Relaxed structures from a DFT study of an adlayer of acac on Al-terminated θ-CuAl2(001)

They can include metastable forms and reference structures, such as a clean host or a free molecule. Learned potentials proposed many of the starting structures, and made any amorphous part.

A slab (Al64C30Cu24H42O12), relaxed in rev-vdW-DF2 with the first 48 atoms held:
172
Lattice="12.0884 0 0 0 12.0884 0 0 0 27.5" pbc="T T F"
Al 3.979 0.957 6
Al 10.023 0.957 6
Al 0.957 2.065 6
Al 7.001 2.065 6
Al 5.088 3.979 6
Al 11.132 3.979 6
Al 2.065 5.088 6
Al 8.11 5.088 6
Al 3.979 7.001 6
Al 10.023 7.001 6
Al 0.957 8.11 6
Al 7.001 8.11 6
Al 5.088 10.023 6
Al 11.132 10.023 6
Al 2.065 11.132 6
Al 8.11 11.132 6
Cu 0 0 7.218
Cu 6.044 0 7.218
Cu 3.022 3.022 7.218
Cu 9.066 3.022 7.218
Cu 0 6.044 7.218
Cu 6.044 6.044 7.218
Cu 3.022 9.066 7.218
Cu 9.066 9.066 7.218
Al 2.065 0.957 8.435
Al 8.11 0.957 8.435
Al 5.088 2.065 8.435
Al 11.132 2.065 8.435
Al 0.957 3.979 8.435
Al 7.001 3.979 8.435
Al 3.979 5.088 8.435
Al 10.023 5.088 8.435
Al 2.065 7.001 8.435
Al 8.11 7.001 8.435
Al 5.088 8.11 8.435
Al 11.132 8.11 8.435
Al 0.957 10.023 8.435
Al 7.001 10.023 8.435
Al 3.979 11.132 8.435
Al 10.023 11.132 8.435
Cu 0 0 9.653
Cu 6.044 0 9.653
Cu 3.022 3.022 9.653
Cu 9.066 3.022 9.653
Cu 0 6.044 9.653
Cu 6.044 6.044 9.653
Cu 3.022 9.066 9.653
Cu 9.066 9.066 9.653
Al 10.019 0.941 10.694
Al 8.166 5.149 10.747
Al 6.905 8.175 10.69
Al 3.958 0.958 10.781
Al 7.019 2.032 10.844
Al 5.082 3.936 10.777
Al 2.011 5.088 10.844
Al 3.967 7.018 10.803
Al 10.024 6.996 10.791
Al 5.044 10.039 10.773
Al 11.168 10.013 10.776
Al 2.041 11.082 10.835
Al 8.154 11.211 10.831
Al 0.959 2.007 10.915
Al 11.155 3.926 10.862
Al 1.013 8.06 10.876
Cu 2.991 2.981 12.123
Cu 9.059 3.071 12.142
Cu 9.057 9.152 12.129
Cu 6.093 0.095 12.199
Cu 11.971 5.98 12.174
Cu 5.989 6.127 12.155
Cu 3.048 9.019 12.18
Cu 0.055 11.934 12.165
Al 6.877 3.914 12.784
Al 8.15 7.017 12.837
Al 11.261 8.322 12.848
Al 6.787 9.879 12.82
Al 3.783 5.168 12.914
Al 3.872 11.268 12.889
Al 10.912 1.755 13.064
Al 0.974 4.025 13.264
Al 9.94 11.18 13.296
Al 1.993 1.042 13.415
Al 8.166 1.075 13.42
Al 1.926 7.013 13.432
Al 4.721 1.776 13.475
Al 10.109 4.768 13.562
Al 1.386 10.317 13.627
Al 4.624 7.643 13.697
O 0.029 2.64 14.123
O 5.893 3.15 14.203
O 0.194 9.002 14.23
O 9.03 6.237 14.322
O 5.786 9.171 14.293
O 1.586 4.74 14.808
H 11.314 6.591 14.801
C 0.949 1.826 15.033
H 6.517 5.671 14.972
C 0.919 7.894 15.005
H 11.749 0.075 15.105
O 9.813 10.768 15.093
O 4.297 1.26 15.209
O 8.043 1.377 15.247
H 7.453 10.972 15.248
H 5.895 11.807 15.194
O 10.254 4.096 15.265
O 2.061 10.656 15.283
C 5.756 3.731 15.424
H 7.301 7.881 15.387
H 8.854 8.723 15.371
H 7.703 4.445 15.479
O 4.565 7.067 15.48
C 5.789 9.702 15.55
C 8.952 6.607 15.635
C 11.895 7.072 15.598
C 6.689 4.834 15.672
C 6.447 11.004 15.707
C 0.08 0.836 15.774
C 1.778 4.047 15.942
C 8.295 7.902 15.86
C 1.541 2.721 16.045
C 1.655 8.478 16.143
H 0.195 6.268 16.231
H 11.237 7.71 16.204
H 11.348 1.363 16.284
C 4.352 1.934 16.323
C 2.079 9.752 16.282
C 9.878 11.103 16.347
C 4.973 3.183 16.407
H 0.685 0.305 16.522
C 8.397 1.128 16.471
C 10.086 4.592 16.463
C 4.822 7.693 16.601
C 5.335 8.99 16.634
H 6.639 5.196 16.705
H 3.088 5.505 16.695
C 9.441 5.817 16.655
H 11.65 9.948 16.709
H 6.555 11.257 16.769
H 8.169 8.116 16.929
C 9.222 0.095 16.95
H 1.688 2.278 17.029
H 1.73 7.828 17.017
C 2.283 4.868 17.078
H 7.925 3.087 17.234
C 10.712 10.21 17.22
H 3.001 0.662 17.38
H 4.978 3.689 17.372
H 10.184 9.261 17.414
C 7.794 2.031 17.512
H 11.757 3.781 17.506
H 1.502 5.534 17.487
H 3.532 10.713 17.545
C 3.909 1.24 17.567
H 6.709 1.854 17.562
H 10.326 2.765 17.559
C 10.657 3.815 17.6
H 5.473 9.458 17.608
C 2.539 10.256 17.616
H 9.337 6.203 17.67
H 4.898 5.929 17.841
H 4.688 0.525 17.893
H 2.656 4.243 17.901
C 4.61 6.987 17.908
H 9.386 0.145 18.028
H 1.842 11.022 18.001
H 3.551 7.013 18.215
H 10.937 10.677 18.188
H 2.575 9.438 18.349
H 3.742 1.952 18.388
H 8.226 1.862 18.506
H 10.379 4.249 18.57
H 5.2 7.468 18.699

A slab (Al64C30Cu24H42O12), relaxed in rev-vdW-DF2 with the first 48 atoms held:
172
Lattice="12.0884 0 0 0 12.0884 0 0 0 27.5" pbc="T T F"
Al 3.979 0.957 6
Al 10.023 0.957 6
Al 0.957 2.065 6
Al 7.001 2.065 6
Al 5.088 3.979 6
Al 11.132 3.979 6
Al 2.065 5.088 6
Al 8.11 5.088 6
Al 3.979 7.001 6
Al 10.023 7.001 6
Al 0.957 8.11 6
Al 7.001 8.11 6
Al 5.088 10.023 6
Al 11.132 10.023 6
Al 2.065 11.132 6
Al 8.11 11.132 6
Cu 0 0 7.218
Cu 6.044 0 7.218
Cu 3.022 3.022 7.218
Cu 9.066 3.022 7.218
Cu 0 6.044 7.218
Cu 6.044 6.044 7.218
Cu 3.022 9.066 7.218
Cu 9.066 9.066 7.218
Al 2.065 0.957 8.435
Al 8.11 0.957 8.435
Al 5.088 2.065 8.435
Al 11.132 2.065 8.435
Al 0.957 3.979 8.435
Al 7.001 3.979 8.435
Al 3.979 5.088 8.435
Al 10.023 5.088 8.435
Al 2.065 7.001 8.435
Al 8.11 7.001 8.435
Al 5.088 8.11 8.435
Al 11.132 8.11 8.435
Al 0.957 10.023 8.435
Al 7.001 10.023 8.435
Al 3.979 11.132 8.435
Al 10.023 11.132 8.435
Cu 0 0 9.653
Cu 6.044 0 9.653
Cu 3.022 3.022 9.653
Cu 9.066 3.022 9.653
Cu 0 6.044 9.653
Cu 6.044 6.044 9.653
Cu 3.022 9.066 9.653
Cu 9.066 9.066 9.653
Al 10.02 0.942 10.695
Al 8.166 5.149 10.748
Al 6.905 8.176 10.69
Al 3.96 0.96 10.782
Al 7.021 2.032 10.843
Al 5.082 3.936 10.777
Al 2.012 5.088 10.844
Al 3.968 7.019 10.803
Al 10.025 6.995 10.79
Al 5.044 10.04 10.774
Al 11.168 10.014 10.777
Al 2.042 11.084 10.835
Al 8.155 11.212 10.83
Al 0.961 2.008 10.915
Al 11.156 3.926 10.861
Al 1.013 8.061 10.876
Cu 2.993 2.981 12.125
Cu 9.061 3.074 12.143
Cu 9.057 9.152 12.127
Cu 6.093 0.098 12.2
Cu 11.973 5.979 12.175
Cu 5.992 6.127 12.155
Cu 3.049 9.021 12.179
Cu 0.054 11.937 12.164
Al 6.876 3.912 12.783
Al 8.153 7.017 12.836
Al 11.258 8.317 12.848
Al 6.79 9.882 12.819
Al 3.785 5.17 12.913
Al 3.872 11.269 12.892
Al 10.917 1.761 13.063
Al 0.982 4.03 13.271
Al 9.941 11.181 13.294
Al 1.992 1.042 13.415
Al 8.17 1.077 13.419
Al 1.931 7.022 13.426
Al 4.717 1.772 13.486
Al 10.114 4.771 13.563
Al 1.377 10.313 13.618
Al 4.629 7.646 13.697
O 0.034 2.645 14.125
O 5.893 3.15 14.204
O 0.189 8.998 14.231
O 9.034 6.241 14.322
O 5.792 9.175 14.291
O 1.605 4.735 14.816
H 11.328 6.578 14.808
C 0.95 1.824 15.033
H 6.519 5.673 14.967
C 0.924 7.894 15.003
H 11.741 0.079 15.102
O 9.815 10.765 15.09
O 4.301 1.261 15.224
O 8.051 1.381 15.247
H 7.461 10.974 15.247
H 5.906 11.814 15.187
O 10.26 4.101 15.267
O 2.054 10.661 15.271
C 5.763 3.732 15.425
H 7.293 7.87 15.387
H 8.839 8.725 15.368
H 7.709 4.449 15.47
O 4.572 7.073 15.482
C 5.793 9.709 15.547
C 8.954 6.61 15.635
C 11.908 7.065 15.602
C 6.696 4.837 15.667
C 6.454 11.01 15.702
C 0.075 0.838 15.773
C 1.793 4.038 15.947
C 8.288 7.9 15.858
C 1.547 2.713 16.047
C 1.662 8.484 16.138
H 0.217 6.266 16.235
H 11.248 7.7 16.208
H 11.345 1.369 16.28
C 4.364 1.937 16.336
C 2.08 9.76 16.271
C 9.879 11.099 16.345
C 4.987 3.186 16.414
H 0.675 0.304 16.521
C 8.407 1.131 16.471
C 10.094 4.6 16.464
C 4.822 7.704 16.601
C 5.334 9.001 16.631
H 6.649 5.2 16.699
H 3.133 5.465 16.704
C 9.446 5.823 16.655
H 11.649 9.943 16.711
H 6.56 11.265 16.765
C 9.227 0.094 16.948
H 8.161 8.115 16.928
H 1.694 2.266 17.03
H 1.743 7.836 17.013
C 2.308 4.852 17.084
H 7.944 3.094 17.229
C 10.708 10.202 17.218
H 3.014 0.68 17.414
H 4.999 3.694 17.378
H 10.181 9.25 17.402
C 7.813 2.039 17.512
H 11.771 3.799 17.505
H 1.542 5.541 17.48
H 3.534 10.734 17.521
C 3.93 1.251 17.588
H 6.728 1.865 17.57
H 10.345 2.776 17.565
C 10.672 3.827 17.602
H 5.47 9.472 17.604
C 2.544 10.271 17.601
H 9.341 6.21 17.669
H 4.705 0.53 17.908
H 2.656 4.223 17.915
H 4.92 5.951 17.855
C 4.607 7.003 17.91
H 9.392 0.143 18.026
H 1.845 11.035 17.986
H 3.543 7.006 18.201
H 10.926 10.663 18.191
H 2.59 9.456 18.337
H 3.777 1.968 18.407
H 8.252 1.874 18.503
H 10.395 4.263 18.571
H 5.174 7.503 18.706

A slab (Al64C30Cu24H42O12), relaxed in rev-vdW-DF2 with the first 48 atoms held:
172
Lattice="12.0884 0 0 0 12.0884 0 0 0 27.5" pbc="T T F"
Al 3.979 0.957 6
Al 10.023 0.957 6
Al 0.957 2.065 6
Al 7.001 2.065 6
Al 5.088 3.979 6
Al 11.132 3.979 6
Al 2.065 5.088 6
Al 8.11 5.088 6
Al 3.979 7.001 6
Al 10.023 7.001 6
Al 0.957 8.11 6
Al 7.001 8.11 6
Al 5.088 10.023 6
Al 11.132 10.023 6
Al 2.065 11.132 6
Al 8.11 11.132 6
Cu 0 0 7.218
Cu 6.044 0 7.218
Cu 3.022 3.022 7.218
Cu 9.066 3.022 7.218
Cu 0 6.044 7.218
Cu 6.044 6.044 7.218
Cu 3.022 9.066 7.218
Cu 9.066 9.066 7.218
Al 2.065 0.957 8.435
Al 8.11 0.957 8.435
Al 5.088 2.065 8.435
Al 11.132 2.065 8.435
Al 0.957 3.979 8.435
Al 7.001 3.979 8.435
Al 3.979 5.088 8.435
Al 10.023 5.088 8.435
Al 2.065 7.001 8.435
Al 8.11 7.001 8.435
Al 5.088 8.11 8.435
Al 11.132 8.11 8.435
Al 0.957 10.023 8.435
Al 7.001 10.023 8.435
Al 3.979 11.132 8.435
Al 10.023 11.132 8.435
Cu 0 0 9.653
Cu 6.044 0 9.653
Cu 3.022 3.022 9.653
Cu 9.066 3.022 9.653
Cu 0 6.044 9.653
Cu 6.044 6.044 9.653
Cu 3.022 9.066 9.653
Cu 9.066 9.066 9.653
Al 6.885 2.146 10.609
Al 6.886 8.19 10.609
Al 9.983 0.894 10.775
Al 4.005 0.969 10.836
Al 0.941 2.112 10.775
Al 5.008 4.002 10.848
Al 2.071 5.079 10.83
Al 8.127 5.09 10.82
Al 9.983 6.938 10.775
Al 4.005 7.013 10.836
Al 0.941 8.156 10.776
Al 5.008 10.046 10.848
Al 2.07 11.123 10.83
Al 8.127 11.134 10.82
Al 11.143 3.986 10.854
Al 11.143 10.03 10.854
Cu 9.158 3.075 12.133
Cu 6.019 5.949 12.067
Cu 9.158 9.12 12.134
Cu 6.019 11.994 12.067
Cu 3.008 3.067 12.197
Cu 3.008 9.11 12.197
Cu 12.046 5.886 12.278
Cu 12.046 11.93 12.278
Al 7.985 1.062 12.81
Al 7.985 7.106 12.811
Al 2.213 0.837 12.857
Al 11.25 2.026 12.9
Al 6.923 3.735 12.884
Al 2.213 6.881 12.857
Al 11.25 8.07 12.9
Al 6.923 9.779 12.884
Al 5.124 1.852 13.334
Al 5.124 7.896 13.334
Al 4.337 4.724 13.49
Al 4.336 10.768 13.49
Al 1.193 4.189 13.594
Al 10.016 4.872 13.591
Al 1.194 10.232 13.594
Al 10.016 10.917 13.592
O 3.347 0.114 14.138
O 3.347 6.158 14.138
O 8.754 0.222 14.278
O 8.755 6.266 14.278
O 0.164 2.711 14.374
O 0.163 8.755 14.374
C 4.175 1.062 15.008
H 2.683 2.628 14.972
C 4.175 7.106 15.008
H 2.683 8.672 14.971
O 5.024 4.214 15.083
O 5.024 10.258 15.082
H 6.706 1.803 15.282
O 10.114 4.2 15.309
O 1.398 4.874 15.292
H 6.708 7.847 15.285
O 10.114 10.246 15.31
O 1.401 10.916 15.292
H 11.772 0.317 15.363
H 11.765 6.362 15.364
H 8.258 2.616 15.482
H 8.26 8.659 15.484
C 8.384 0.481 15.573
C 8.385 6.523 15.574
H 10.343 1.321 15.697
C 3.17 1.956 15.69
C 0.069 2.382 15.688
H 10.338 7.37 15.7
C 3.17 8 15.69
C 0.067 8.426 15.689
C 7.668 1.747 15.824
C 7.67 7.789 15.826
C 11.402 1.159 15.968
C 11.398 7.205 15.969
C 4.864 0.312 16.086
C 5.185 5.045 16.13
C 4.864 6.356 16.087
C 5.186 11.088 16.129
H 2.41 1.337 16.185
H 2.41 7.381 16.184
H 3.658 2.589 16.441
C 9.505 4.506 16.443
H 3.657 8.634 16.44
C 9.506 10.554 16.444
C 1.269 4.367 16.487
C 1.271 10.41 16.487
C 8.69 5.626 16.576
C 8.69 11.674 16.577
C 0.629 3.149 16.688
C 0.629 9.192 16.689
H 7.453 1.848 16.895
H 7.456 7.89 16.898
H 5.053 0.898 16.99
H 11.429 0.89 17.032
H 5.052 6.943 16.99
H 11.426 6.936 17.033
H 6.671 3.889 17.163
H 6.674 9.934 17.16
H 9.781 2.581 17.399
C 5.711 4.383 17.37
H 2.902 5.362 17.437
H 9.784 8.632 17.404
C 5.713 10.427 17.368
H 2.905 11.403 17.436
C 1.836 5.147 17.628
H 8.301 5.857 17.568
C 1.839 11.189 17.628
H 8.301 11.906 17.568
H 1.342 0.08 17.722
H 0.56 2.756 17.703
H 5.011 3.606 17.724
C 9.741 3.648 17.652
H 1.338 6.127 17.721
H 0.56 8.8 17.703
H 5.015 9.647 17.721
C 9.744 9.699 17.655
H 10.697 3.903 18.137
H 10.701 9.956 18.138
H 5.854 5.112 18.18
H 5.855 11.155 18.18
H 8.938 3.805 18.386
H 8.942 9.858 18.39
H 1.728 4.604 18.576
H 1.731 10.646 18.576

A slab (Al64C35Cu24H49O14), relaxed in rev-vdW-DF2 with the first 48 atoms held:
186
Lattice="12.0884 0 0 0 12.0884 0 0 0 27.5" pbc="T T F"
Al 3.979 0.957 6
Al 10.023 0.957 6
Al 0.957 2.065 6
Al 7.001 2.065 6
Al 5.088 3.979 6
Al 11.132 3.979 6
Al 2.065 5.088 6
Al 8.11 5.088 6
Al 3.979 7.001 6
Al 10.023 7.001 6
Al 0.957 8.11 6
Al 7.001 8.11 6
Al 5.088 10.023 6
Al 11.132 10.023 6
Al 2.065 11.132 6
Al 8.11 11.132 6
Cu 0 0 7.218
Cu 6.044 0 7.218
Cu 3.022 3.022 7.218
Cu 9.066 3.022 7.218
Cu 0 6.044 7.218
Cu 6.044 6.044 7.218
Cu 3.022 9.066 7.218
Cu 9.066 9.066 7.218
Al 2.065 0.957 8.435
Al 8.11 0.957 8.435
Al 5.088 2.065 8.435
Al 11.132 2.065 8.435
Al 0.957 3.979 8.435
Al 7.001 3.979 8.435
Al 3.979 5.088 8.435
Al 10.023 5.088 8.435
Al 2.065 7.001 8.435
Al 8.11 7.001 8.435
Al 5.088 8.11 8.435
Al 11.132 8.11 8.435
Al 0.957 10.023 8.435
Al 7.001 10.023 8.435
Al 3.979 11.132 8.435
Al 10.023 11.132 8.435
Cu 0 0 9.653
Cu 6.044 0 9.653
Cu 3.022 3.022 9.653
Cu 9.066 3.022 9.653
Cu 0 6.044 9.653
Cu 6.044 6.044 9.653
Cu 3.022 9.066 9.653
Cu 9.066 9.066 9.653
Al 3.952 0.946 10.679
Al 11.124 9.96 10.687
Al 0.952 2.099 10.848
Al 6.996 2.066 10.779
Al 5.045 3.993 10.805
Al 2.045 5.067 10.756
Al 8.201 5.176 10.757
Al 4.046 7.047 10.784
Al 0.924 8.104 10.793
Al 8.127 11.129 10.829
Al 2.099 11.195 10.765
Al 10.065 1.022 10.857
Al 11.135 4.017 10.937
Al 10.075 7.073 10.894
Al 7.022 8.095 10.889
Al 5.099 9.997 10.888
Cu 5.998 5.993 12.033
Cu 9.07 3.015 12.077
Cu 2.994 3.103 12.13
Cu 0.066 0.138 12.21
Cu 12.07 6.113 12.239
Cu 2.968 9.098 12.177
Cu 9.073 9.08 12.225
Cu 6.164 11.987 12.159
Al 2.35 6.74 12.783
Al 0.699 9.95 12.786
Al 9.988 11.274 12.843
Al 5.079 1.947 12.905
Al 6.945 3.999 12.917
Al 3.79 11.514 12.971
Al 0.919 3.986 13.23
Al 9.871 5.082 13.24
Al 8.029 6.984 13.261
Al 7.813 1.4 13.412
Al 11.11 2.128 13.456
Al 7.084 10.045 13.466
Al 2.014 1.33 13.59
Al 10.691 7.742 13.73
Al 4.364 4.286 13.841
O 5.997 8.617 14.025
O 9.065 0.206 14.204
Al 4.239 8.924 14.181
O 3.095 5.711 14.261
O 12.03 9.137 14.307
H 5.122 6.397 14.52
O 4.305 10.731 14.683
O 10.115 4.065 14.772
C 6.821 7.624 14.819
H 1.883 7.897 14.893
O 7.504 2.229 15.043
O 0.841 4.144 15.035
H 2.187 10.317 15.057
O 11.33 1.62 15.245
H 6.461 5.529 15.239
H 0.69 6.625 15.155
O 7.314 10.471 15.238
C 5.928 6.485 15.253
H 6.082 0.437 15.36
H 4.49 1.209 15.444
O 2.243 1.497 15.424
H 9.727 9.985 15.384
H 11.042 11.193 15.378
H 0.956 11.519 15.376
C 2.693 6.051 15.511
C 1.633 7.045 15.546
O 10.341 7.447 15.53
C 9.15 12.013 15.526
C 0.302 9.479 15.583
O 4.63 3.89 15.656
C 1.324 10.527 15.705
C 10.071 10.933 15.827
C 5.147 0.466 15.933
O 3.915 8.413 15.891
C 4.599 11.206 15.905
C 9.704 3.99 16.004
H 8.878 5.96 16.037
H 7.707 4.621 16.08
C 7.277 8.265 16.062
H 5.492 6.635 16.248
C 7.734 1.777 16.254
C 0.865 4.09 16.327
C 7.385 9.593 16.258
C 8.523 0.671 16.489
C 11.021 1.936 16.468
C 8.68 4.967 16.459
H 11.457 5.617 16.516
C 2.159 1.941 16.646
H 1.491 7.431 16.553
C 4.151 4.489 16.733
C 3.238 5.524 16.651
C 10.773 7.974 16.668
C 11.794 8.912 16.692
H 1.675 10.598 16.742
C 10.202 3.006 16.844
H 7.326 7.611 16.936
H 10.213 10.791 16.899
H 5.359 0.776 16.956
H 6.232 3.027 16.965
C 4.124 9.065 17.013
C 4.452 10.411 17.034
C 1.551 3.115 17.058
C 0.105 5.103 17.137
H 0.165 0.326 17.225
C 7.059 2.46 17.385
H 2.707 0.019 17.464
H 8.668 0.373 17.523
C 11.505 1.038 17.581
H 8.619 5.028 17.554
H 0.774 5.862 17.57
H 2.858 5.928 17.584
H 0.041 9.286 17.662
C 7.525 10.125 17.666
C 2.709 1.073 17.751
H 6.943 11.045 17.797
H 7.722 3.143 17.935
H 9.928 3.058 17.899
H 9.052 7.743 17.933
H 8.568 10.351 17.94
H 10.665 0.471 18.01
H 3.751 1.339 17.985
H 11.686 4.617 17.979
C 10.133 7.547 17.954
H 4.665 10.873 17.997
H 6.684 1.731 18.122
H 1.527 3.265 18.14
C 4.618 4.136 18.118
H 10.258 6.471 18.146
H 4.656 3.055 18.303
H 5.628 4.536 18.322
H 4.613 7.394 18.277
C 3.984 8.299 18.292
H 11.932 1.637 18.396
H 2.941 7.963 18.441
H 7.152 9.377 18.379
H 2.131 1.205 18.675
H 3.932 4.584 18.849
H 10.573 8.099 18.796
H 4.269 8.921 19.151

A slab (Al64C35Cu24H49O14), relaxed in rev-vdW-DF2 with the first 48 atoms held:
186
Lattice="12.0884 0 0 0 12.0884 0 0 0 27.5" pbc="T T F"
Al 3.979 0.957 6
Al 10.023 0.957 6
Al 0.957 2.065 6
Al 7.001 2.065 6
Al 5.088 3.979 6
Al 11.132 3.979 6
Al 2.065 5.088 6
Al 8.11 5.088 6
Al 3.979 7.001 6
Al 10.023 7.001 6
Al 0.957 8.11 6
Al 7.001 8.11 6
Al 5.088 10.023 6
Al 11.132 10.023 6
Al 2.065 11.132 6
Al 8.11 11.132 6
Cu 0 0 7.218
Cu 6.044 0 7.218
Cu 3.022 3.022 7.218
Cu 9.066 3.022 7.218
Cu 0 6.044 7.218
Cu 6.044 6.044 7.218
Cu 3.022 9.066 7.218
Cu 9.066 9.066 7.218
Al 2.065 0.957 8.435
Al 8.11 0.957 8.435
Al 5.088 2.065 8.435
Al 11.132 2.065 8.435
Al 0.957 3.979 8.435
Al 7.001 3.979 8.435
Al 3.979 5.088 8.435
Al 10.023 5.088 8.435
Al 2.065 7.001 8.435
Al 8.11 7.001 8.435
Al 5.088 8.11 8.435
Al 11.132 8.11 8.435
Al 0.957 10.023 8.435
Al 7.001 10.023 8.435
Al 3.979 11.132 8.435
Al 10.023 11.132 8.435
Cu 0 0 9.653
Cu 6.044 0 9.653
Cu 3.022 3.022 9.653
Cu 9.066 3.022 9.653
Cu 0 6.044 9.653
Cu 6.044 6.044 9.653
Cu 3.022 9.066 9.653
Cu 9.066 9.066 9.653
Al 3.963 0.947 10.689
Al 8.206 5.176 10.743
Al 0.894 8.134 10.742
Al 11.101 9.994 10.73
Al 10.061 1.02 10.812
Al 7.059 2.002 10.822
Al 5.108 3.934 10.756
Al 2.051 5.076 10.787
Al 4.039 7.048 10.812
Al 8.107 11.121 10.799
Al 2.104 11.203 10.774
Al 0.949 2.086 10.851
Al 11.135 4.007 10.943
Al 10.071 7.076 10.894
Al 7.022 8.094 10.889
Al 5.111 10.008 10.893
Cu 5.976 5.981 12.027
Cu 9.091 2.977 12.12
Cu 2.998 3.069 12.097
Cu 0.038 0.103 12.206
Cu 12.052 6.096 12.232
Cu 2.996 9.137 12.173
Cu 9.088 9.095 12.235
Cu 6.183 12.006 12.185
Al 2.239 6.871 12.772
Al 0.719 9.928 12.781
Al 9.873 11.382 12.829
Al 5.098 1.985 12.913
Al 6.992 4.033 12.889
Al 3.824 11.517 12.99
Al 0.942 3.976 13.246
Al 8.047 6.97 13.236
Al 9.885 5.067 13.255
Al 11.146 2.103 13.432
Al 4.311 4.533 13.505
Al 7.105 10.049 13.479
Al 2.033 1.311 13.578
Al 7.683 1.62 13.703
Al 10.715 7.726 13.734
O 6.035 8.605 14.027
O 8.962 0.303 14.247
O 3.056 5.857 14.182
Al 4.279 8.926 14.172
O 12.051 9.124 14.301
H 5.131 6.404 14.589
O 4.346 10.726 14.704
O 10.145 4.127 14.822
C 6.864 7.605 14.808
H 1.899 7.962 15.016
O 0.901 4.149 15.057
H 2.218 10.3 15.073
O 11.334 1.641 15.234
O 4.6 3.903 15.229
H 6.509 5.495 15.174
H 9.763 9.992 15.225
H 11.052 11.233 15.215
H 6.125 0.406 15.327
C 5.99 6.457 15.259
H 0.715 6.681 15.285
O 7.346 10.458 15.259
H 0.983 11.508 15.347
O 2.291 1.457 15.413
H 4.556 1.196 15.518
O 7.46 2.273 15.478
C 2.728 6.091 15.473
O 10.379 7.415 15.535
C 9.152 12.003 15.526
C 1.679 7.083 15.639
C 0.319 9.475 15.578
C 1.342 10.522 15.701
C 10.11 10.926 15.698
O 3.989 8.387 15.879
C 4.664 11.18 15.929
C 5.228 0.437 15.958
C 7.346 8.239 16.044
C 9.747 4.026 16.051
H 8.839 5.958 16.099
H 7.729 4.564 16.196
C 0.933 4.06 16.347
H 5.625 6.579 16.287
C 7.449 9.562 16.26
C 4.23 4.393 16.381
C 11.083 1.97 16.466
C 8.698 4.962 16.536
C 3.337 5.447 16.511
C 8.635 0.575 16.607
C 7.866 1.718 16.594
C 2.241 1.91 16.634
H 11.553 5.606 16.594
H 1.597 7.415 16.672
C 10.805 7.956 16.67
C 11.811 8.909 16.687
H 1.675 10.611 16.742
H 10.304 10.734 16.754
C 10.273 3.037 16.871
H 7.423 7.575 16.907
H 5.513 0.72 16.974
C 4.203 9.021 17.009
C 4.532 10.369 17.047
C 1.64 3.085 17.056
H 0.304 0.405 17.172
C 0.207 5.072 17.189
H 2.851 12.084 17.431
H 5.141 2.818 17.471
H 3.052 5.749 17.515
H 8.91 0.181 17.578
C 11.601 1.056 17.551
C 4.865 3.863 17.611
H 8.682 5.029 17.633
H 0.902 5.809 17.617
C 2.796 1.041 17.74
H 0.058 9.288 17.656
C 7.621 10.059 17.678
H 5.787 4.434 17.825
H 7.062 10.987 17.843
H 10.794 0.414 17.933
H 10.046 3.097 17.935
H 8.675 10.253 17.939
H 3.812 1.352 18.029
C 7.5 2.246 17.955
H 7.387 3.33 17.982
H 11.8 4.582 18.037
C 10.187 7.519 17.964
H 9.1 7.679 17.955
H 4.759 10.816 18.015
H 1.634 3.229 18.139
H 10.348 6.448 18.165
H 4.723 7.336 18.24
H 6.559 1.802 18.323
C 4.077 8.229 18.274
H 11.979 1.639 18.401
H 3.041 7.87 18.417
H 7.245 9.3 18.378
H 4.2 3.963 18.482
H 2.174 1.124 18.642
H 8.278 1.953 18.672
H 10.617 8.091 18.797
H 4.352 8.838 19.145
